Relaxed surfaces of KAl2AsGe (Pnma)

Miller indices refer to the conventional cell with roughly a = 10.1 Å, b = 4.2 Å, c = 11.1 Å. A slab's termination, or an adsorbate's site, needn't be the most stable one. Unless it was free, the lattice is the bulk crystal's, which may come from another functional.

A (001) slab (8 Al, 4 As, 4 Ge and 4 K atoms), relaxed in r2SCAN+rVV10:
20
Lattice="4.1442 0 0 0 10.3945 0 0 0 24.7574" pbc="T T F"
K 3.108 2.508 7.655
As 1.036 10.3 8.082
Al 1.036 5.601 8.829
Ge 3.108 6.803 9.07
Al 3.108 9.296 9.053
Ge 1.036 3.552 10.164
Al 1.036 1.06 10.254
Al 3.108 4.798 10.86
As 3.108 0.191 11.406
K 1.036 7.863 11.532
K 1.036 2.666 13.225
As 3.108 5.388 13.352
Al 3.108 9.995 13.897
Al 1.036 6.258 14.503
Ge 1.036 8.749 14.594
Ge 3.108 1.606 15.688
Al 3.108 4.099 15.704
Al 1.036 0.404 15.929
As 1.036 5.103 16.675
K 3.108 7.705 17.102
